Relaxed structures from a DFT study of these cases:
- Ge in place of one Al atom in the top plane of the Al-terminated γ-TiAl(110) surface; indices of the four-atom cell
- Ge in place of one Al atom 2.7 Å below the Al-terminated γ-TiAl(110) surface; indices of the four-atom cell
- Ge in place of one Al atom 5.5 Å below the Al-terminated γ-TiAl(110) surface; indices of the four-atom cell

They can include metastable forms, forms that only their symmetry keeps from distorting, and reference structures, such as a clean host or a free molecule. Many lattices were held, and may come from another functional. Learned potentials proposed many of the starting structures, and made any amorphous part.

A slab (29 Al, 1 Ge and 24 Ti atoms), relaxed in rev-vdW-DF2 with the first 18 atoms held:
54
Lattice="8.5959 0 0 -2.7507 7.9604 0 0 0 24.7" pbc="T T F"
Al 4.298 0 5.5
Al -0.459 1.327 5.5
Al 3.381 2.654 5.5
Al -1.375 3.98 5.5
Al 2.464 5.307 5.5
Al -2.292 6.634 5.5
Ti 1.92 0.663 6.904
Ti 5.759 1.99 6.904
Ti 1.003 3.317 6.904
Ti 4.842 4.644 6.904
Ti 0.086 5.97 6.904
Ti 3.925 7.297 6.904
Al 4.298 0 8.307
Al -0.459 1.327 8.307
Al 3.381 2.654 8.307
Al -1.375 3.98 8.307
Al 2.464 5.307 8.307
Al -2.292 6.634 8.307
Ti 1.917 0.663 9.73
Ti 5.762 1.991 9.73
Ti 0.999 3.315 9.729
Ti 4.845 4.644 9.728
Ti 0.083 5.97 9.728
Ti 3.929 7.298 9.73
Al 4.298 0.001 11.117
Al -0.458 1.327 11.12
Al 3.381 2.653 11.117
Al -1.375 3.981 11.118
Al 2.464 5.307 11.103
Al 6.303 6.633 11.118
Ti 1.914 0.661 12.505
Ti 5.764 1.993 12.505
Ti 0.998 3.315 12.514
Ti 4.843 4.643 12.507
Ti 0.086 5.972 12.507
Ti 3.93 7.3 12.514
Al 4.298 0.002 13.913
Al -0.459 1.328 13.937
Al 3.38 2.653 13.913
Al 7.213 3.979 13.933
Al 2.464 5.308 13.876
Al -2.285 6.636 13.933
Ti 4.83 4.663 15.349
Ti 0.098 5.953 15.349
Ti 1.951 0.68 15.352
Ti 5.727 1.976 15.352
Ti 0.991 3.332 15.363
Ti 3.937 7.284 15.363
Ge 2.464 5.308 16.505
Al -0.459 1.328 16.661
Al 3.377 2.67 16.655
Al 7.181 3.973 16.65
Al -2.254 6.644 16.651
Al 1.551 7.945 16.654

A slab (29 Al, 1 Ge and 24 Ti atoms), relaxed in rev-vdW-DF2 with the first 18 atoms held:
54
Lattice="8.5959 0 0 -2.7507 7.9604 0 0 0 24.7" pbc="T T F"
Al 4.298 0 5.5
Al -0.459 1.327 5.5
Al 3.381 2.654 5.5
Al -1.375 3.98 5.5
Al 2.464 5.307 5.5
Al -2.292 6.634 5.5
Ti 1.92 0.663 6.904
Ti 5.759 1.99 6.904
Ti 1.003 3.317 6.904
Ti 4.842 4.644 6.904
Ti 0.086 5.97 6.904
Ti 3.925 7.297 6.904
Al 4.298 0 8.307
Al -0.459 1.327 8.307
Al 3.381 2.654 8.307
Al -1.375 3.98 8.307
Al 2.464 5.307 8.307
Al -2.292 6.634 8.307
Ti 1.916 0.664 9.733
Ti 5.761 1.992 9.733
Ti 1.001 3.316 9.733
Ti 4.845 4.644 9.733
Ti 0.082 5.969 9.725
Ti 3.928 7.299 9.725
Al 8.134 1.331 11.125
Al 3.38 2.654 11.077
Al -1.375 3.98 11.125
Al 2.462 5.312 11.106
Al 6.302 6.636 11.122
Al 1.547 7.959 11.106
Ti 1.936 0.68 12.508
Ti 5.732 1.991 12.508
Ti 1.027 3.321 12.509
Ti 4.823 4.632 12.509
Ti 0.092 5.975 12.5
Ti 3.917 7.297 12.5
Al 8.13 1.333 13.912
Ge 3.379 2.658 13.921
Al -1.371 3.981 13.911
Al 2.454 5.338 13.914
Al -2.294 6.638 13.91
Al 1.553 7.938 13.912
Ti 1.934 0.681 15.328
Ti 5.731 1.992 15.329
Ti 1.026 3.326 15.33
Ti 4.825 4.638 15.329
Ti 0.086 5.976 15.332
Ti 3.921 7.303 15.333
Al -0.463 1.339 16.634
Al -1.376 3.98 16.633
Al 2.461 5.322 16.648
Al -2.295 6.641 16.635
Al 1.546 7.958 16.648
Al 3.378 2.66 16.671

A slab (29 Al, 1 Ge and 24 Ti atoms), relaxed in rev-vdW-DF2 with the first 18 atoms held:
54
Lattice="8.5959 0 0 -2.7507 7.9604 0 0 0 24.7" pbc="T T F"
Al 4.298 0 5.5
Al -0.459 1.327 5.5
Al 3.381 2.654 5.5
Al -1.375 3.98 5.5
Al 2.464 5.307 5.5
Al -2.292 6.634 5.5
Ti 1.92 0.663 6.904
Ti 5.759 1.99 6.904
Ti 1.003 3.317 6.904
Ti 4.842 4.644 6.904
Ti 0.086 5.97 6.904
Ti 3.925 7.297 6.904
Al 4.298 0 8.307
Al -0.459 1.327 8.307
Al 3.381 2.654 8.307
Al -1.375 3.98 8.307
Al 2.464 5.307 8.307
Al -2.292 6.634 8.307
Ti 1.933 0.675 9.729
Ti 5.741 1.991 9.729
Ti 1.021 3.316 9.729
Ti 4.829 4.632 9.73
Ti 0.09 5.972 9.724
Ti 3.921 7.296 9.724
Al 8.131 1.33 11.107
Ge 3.38 2.655 11.114
Al -1.371 3.98 11.107
Al 2.456 5.332 11.108
Al -2.293 6.636 11.107
Al 1.554 7.938 11.107
Ti 1.935 0.68 12.49
Ti 5.734 1.992 12.49
Ti 1.025 3.32 12.49
Ti 4.825 4.633 12.49
Ti 0.091 5.975 12.493
Ti 3.918 7.298 12.493
Al 4.297 0 13.912
Al 8.134 1.334 13.899
Al 3.379 2.657 13.945
Al -1.375 3.982 13.9
Al 2.462 5.314 13.912
Al -2.294 6.638 13.9
Ti 1.918 0.669 15.326
Ti 5.755 1.994 15.327
Ti 1.004 3.322 15.327
Ti 4.841 4.647 15.326
Ti 0.083 5.974 15.332
Ti 3.926 7.303 15.332
Al 4.295 0.006 16.646
Al -0.461 1.333 16.637
Al -1.377 3.985 16.637
Al 2.464 5.312 16.646
Al -2.294 6.639 16.639
Al 3.379 2.658 16.66
